Relaxed structures from a DFT study of these cases:
- the sublimation Ga2(C7H10F6NO2)2(Me)4(s) → Ga2(C7H10F6NO2)2(Me)4(g) (C7H10F6NO2 has SMILES COCCNCC([O-])(C(F)(F)F)C(F)(F)F); molecular crystal, 2 formula units per primitive cell, hypothetical packing copied from the In analogue
- the sublimation 1/2 Ga2(C7H10F6NO2)2(Me)4(s) → GaC9F6H16NO2(g) (C7H10F6NO2 has SMILES COCCNCC([O-])(C(F)(F)F)C(F)(F)F); molecular crystal, 2 formula units per primitive cell, hypothetical packing copied from the In analogue
- solid Ga2(C7H10F6NO2)2(Me)4 (C7H10F6NO2 has SMILES COCCNCC([O-])(C(F)(F)F)C(F)(F)F); molecular crystal, 2 formula units per primitive cell, hypothetical packing copied from the In analogue
- gaseous Ga2(C7H10F6NO2)2(Me)4 (C7H10F6NO2 has SMILES COCCNCC([O-])(C(F)(F)F)C(F)(F)F); 2 formula units per primitive cell, hypothetical packing copied from the In analogue
- gaseous GaC9F6H16NO2, the monomer of Ga2(C7H10F6NO2)2(Me)4 (C7H10F6NO2 has SMILES COCCNCC([O-])(C(F)(F)F)C(F)(F)F); 2 formula units per primitive cell, hypothetical packing copied from the In analogue

They can include metastable forms, forms that only their symmetry keeps from distorting, and reference structures, such as a clean host or a free molecule. Many lattices were held, and may come from another functional.

The crystal (GaC9F6H16NO2), relaxed in rev-vdW-DF2 with the lattice free:
{"group": "P2_1/c", "cell": {"a": 8.992, "b": 12.094, "c": 12.715, "beta": 103.32}, "sites": [["C", "4e", 0.1329, 0.1367, 0.8721], ["C", "4e", 0.1394, 0.5478, 0.881], ["C", "4e", 0.2294, 0.2292, 0.0545], ["C", "4e", 0.2741, 0.5907, 0.0604], ["C", "4e", 0.2763, 0.1849, 0.9515], ["C", "4e", 0.2793, 0.6568, 0.3753], ["C", "4e", 0.3323, 0.2162, 0.3924], ["C", "4e", 0.3659, 0.6016, 0.6628], ["C", "4e", 0.4356, 0.6166, 0.1217], ["F", "4e", 0.0235, 0.2159, 0.836], ["F", "4e", 0.0652, 0.054, 0.9157], ["F", "4e", 0.1196, 0.1902, 0.5335], ["F", "4e", 0.1728, 0.0953, 0.7825], ["F", "4e", 0.1784, 0.1494, 0.1123], ["F", "4e", 0.3549, 0.2236, 0.6227], ["Ga", "4e", 0.4068, 0.6449, 0.5229], ["H", "4e", 0.0548, 0.0055, 0.4073], ["H", "4e", 0.0945, 0.6329, 0.8695], ["H", "4e", 0.1566, 0.6547, 0.3741], ["H", "4e", 0.1591, 0.5169, 0.804], ["H", "4e", 0.2034, 0.6668, 0.0479], ["H", "4e", 0.2203, 0.531, 0.1063], ["H", "4e", 0.2602, 0.1427, 0.3916], ["H", "4e", 0.2628, 0.6424, 0.6769], ["H", "4e", 0.3044, 0.7339, 0.3367], ["H", "4e", 0.3046, 0.586, 0.328], ["H", "4e", 0.327, 0.2415, 0.3086], ["H", "4e", 0.348, 0.5117, 0.6621], ["H", "4e", 0.4338, 0.6564, 0.1993], ["H", "4e", 0.4636, 0.6224, 0.7296], ["H", "4e", 0.4962, 0.0399, 0.3615], ["H", "4e", 0.4986, 0.6554, 0.9829], ["N", "4e", 0.4933, 0.1931, 0.4434], ["O", "4e", 0.2834, 0.5457, 0.9578], ["O", "4e", 0.3847, 0.1037, 0.9809]]}

A free molecule (18 C, 12 F, 2 Ga, 32 H, 2 N and 4 O atoms), relaxed in rev-vdW-DF2:
70
pbc="F F F"
H -5.032 0.3 4.822
H -3.369 0.976 4.916
H -4.792 2.041 5.202
H 5.11 -0.128 -4.748
H 3.464 -0.83 -4.921
H 4.918 -1.859 -5.189
H -2.675 2.441 3.164
H -4.124 3.496 3.255
H 2.737 -2.359 -3.227
H 4.207 -3.385 -3.322
H -3.171 3.474 0.946
H -4.821 2.783 0.977
H 3.203 -3.465 -1.036
H 4.84 -2.746 -1.006
H -4.387 1.256 -1.069
H -2.878 2.215 -1.134
H 4.365 -1.299 1.068
H 2.868 -2.278 1.092
H -1.05 3.399 0.391
H 0.075 3.153 1.754
H 0.525 2.624 0.118
H -0.883 -1.304 2.382
H -0.893 0.038 3.549
H -2.419 -0.496 2.792
H 1.074 -3.46 -0.526
H -0.113 -3.145 -1.82
H -0.487 -2.702 -0.139
H 0.846 1.312 -2.327
H 0.85 0.001 -3.53
H 2.382 0.525 -2.773
H -3.739 0.6 1.179
H 3.72 -0.576 -1.16
F -1.707 1.445 -3.038
F -3.548 0.313 -3.413
F -1.615 -0.723 -3.333
F -3.362 -1.461 0.396
F -4.621 -1.151 -1.371
F -2.773 -2.319 -1.529
F 1.648 -1.577 3.002
F 3.493 -0.474 3.434
F 1.569 0.58 3.38
F 3.319 1.453 -0.312
F 4.567 1.094 1.456
F 2.708 2.24 1.637
O -4.501 1.438 3.218
O 4.547 -1.324 -3.199
O -1.274 0.025 -0.625
O 1.241 -0.09 0.639
C -4.413 1.182 4.617
C 4.501 -1.027 -4.592
C -2.342 0.271 -2.766
C -3.319 -1.224 -0.953
C 2.293 -0.398 2.78
C 3.269 1.17 1.029
C -3.722 2.56 2.817
C 3.778 -2.474 -2.86
C -2.512 0.092 -1.228
C 2.474 -0.163 1.251
C -3.775 2.626 1.304
C 3.799 -2.595 -1.35
C -3.342 1.306 -0.72
C 3.322 -1.35 0.711
C -0.31 2.708 0.825
C -1.345 -0.335 2.62
C 0.316 -2.748 -0.888
C 1.31 0.353 -2.595
N -3.233 1.378 0.74
N 3.224 -1.377 -0.751
Ga -1.065 0.912 1.121
Ga 1.051 -0.937 -1.13

A free molecule (18 C, 12 F, 2 Ga, 32 H, 2 N and 4 O atoms), relaxed in rev-vdW-DF2:
70
pbc="F F F"
H 2.414 4.235 -5.51
H 3.807 4.102 -4.383
H 2.82 2.648 -4.762
H -5.295 -3.492 2.074
H -4.5 -2.192 3.027
H -4.805 -3.801 3.775
H 0.611 2.55 -3.845
H 0.144 4.174 -4.449
H -2.163 -2.451 3.504
H -2.352 -4.11 4.164
H -1.122 3.595 -2.38
H -0.065 5.017 -2.125
H -0.076 -3.787 3.191
H -0.998 -5.044 2.311
H 0.293 4.57 0.418
H -1.056 3.46 0.039
H 0.204 -4.66 0.07
H 1.246 -3.705 1.153
H -1.771 -0.216 -1.723
H -2.007 1.538 -1.567
H -1.366 0.851 -3.086
H 2.95 0.202 -1.31
H 2.254 0.051 -2.942
H 2.725 1.655 -2.315
H 1.586 -2.077 2.851
H 0.582 -1.072 3.935
H 1.746 -0.31 2.826
H -2.331 0.441 0.719
H -2.578 -0.053 2.408
H -2.87 -1.218 1.085
H 1.586 3.413 -1.256
H -1.631 -3.24 0.756
F -1.702 2.596 2.076
F -0.193 3.885 3.007
F -0.158 1.716 3.348
F 2.816 2.51 0.465
F 2.233 4.097 1.856
F 2.442 2.033 2.57
F 2.978 -2.265 -0.078
F 2.506 -4.18 -1.04
F 2.526 -2.34 -2.224
F -1.535 -2.942 -1.503
F 0.042 -4.181 -2.404
F -0.08 -2.041 -2.873
O 1.988 4.068 -3.468
O -3.291 -3.752 2.33
O 0.411 1.204 0.668
O 0.449 -1.32 -0.252
C 2.794 3.741 -4.597
C -4.536 -3.28 2.837
C -0.381 2.669 2.411
C 2.006 2.787 1.533
C 2.183 -2.846 -1.014
C -0.211 -2.946 -1.876
C 0.64 3.635 -3.617
C -2.213 -3.525 3.232
C 0.516 2.493 1.148
C 0.678 -2.623 -0.641
C -0.074 3.925 -2.313
C -0.942 -3.961 2.533
C 0.039 3.542 0.104
C 0.368 -3.653 0.491
C -1.348 0.762 -1.988
C 2.289 0.682 -2.044
C 1.027 -1.131 2.929
C -2.223 -0.394 1.422
N 0.583 3.198 -1.212
N -0.758 -3.182 1.294
Ga 0.491 0.93 -1.285
Ga -0.343 -0.989 1.52

A free molecule (9 C, 6 F, 1 Ga, 16 H, 1 N and 2 O atoms), relaxed in rev-vdW-DF2:
35
pbc="F F F"
H 1.976 1.667 -3.806
H 1.171 2.833 -2.699
H 2.968 2.735 -2.755
H 1.255 2.354 -0.352
H 3.03 2.102 -0.313
H 1.853 0.748 1.457
H 2.724 -0.284 0.28
H 1.089 -2.312 0.453
H 0.617 -1.335 1.873
H -0.402 1.03 2.939
H -0.238 2.617 2.128
H -1.832 2.039 2.653
H -2.879 1.724 -1.223
H -1.365 2.644 -1.372
H -1.492 0.998 -2.064
H 0.598 -0.427 -0.929
F -1.359 -2.2 3.051
F -0.479 -3.911 1.996
F -2.624 -3.474 1.796
F -0.868 -1.914 -1.7
F -0.562 -3.87 -0.747
F -2.581 -3.024 -0.904
O 2.005 1.113 -1.847
O -1.953 -0.889 0.725
C 2.032 2.151 -2.824
C -1.401 -2.901 1.884
C -1.292 -2.717 -0.66
C 2.059 1.608 -0.514
C -1.092 -1.953 0.686
C 1.879 0.417 0.407
C 0.405 -1.525 0.81
C -0.871 1.721 2.222
C -1.782 1.638 -1.217
N 0.602 -0.254 0.085
Ga -1.189 0.848 0.483

A free molecule (9 C, 6 F, 1 Ga, 16 H, 1 N and 2 O atoms), relaxed in rev-vdW-DF2:
35
pbc="F F F"
H -0.973 2.578 -2.99
H -2.728 2.933 -2.793
H -1.507 3.902 -1.899
H -1.385 0.334 -2.279
H -3.12 0.595 -1.904
H -2.105 -1.209 -0.463
H -2.709 0.173 0.503
H -0.952 -0.105 2.42
H -0.763 -1.644 1.534
H 1.275 -3.041 -1.874
H -0.077 -3.029 -0.727
H -0.288 -2.366 -2.377
H 2.854 0.652 -2.047
H 1.306 0.932 -2.875
H 1.661 1.752 -1.324
H -0.429 1.051 0.395
F 1.091 -3.032 2.275
F 0.549 -1.798 4.006
F 2.645 -1.926 3.355
F 1.19 1.719 1.773
F 0.957 0.903 3.8
F 2.895 0.776 2.78
O -1.8 2.033 -1.146
O 1.904 -0.865 0.808
C -1.752 2.902 -2.276
C 1.369 -1.857 2.908
C 1.564 0.675 2.596
C -2.092 0.686 -1.499
C 1.139 -0.669 1.927
C -1.951 -0.142 -0.238
C -0.392 -0.612 1.618
C 0.41 -2.455 -1.53
C 1.778 0.815 -1.888
N -0.59 0.039 0.309
Ga 1.027 -0.698 -0.881
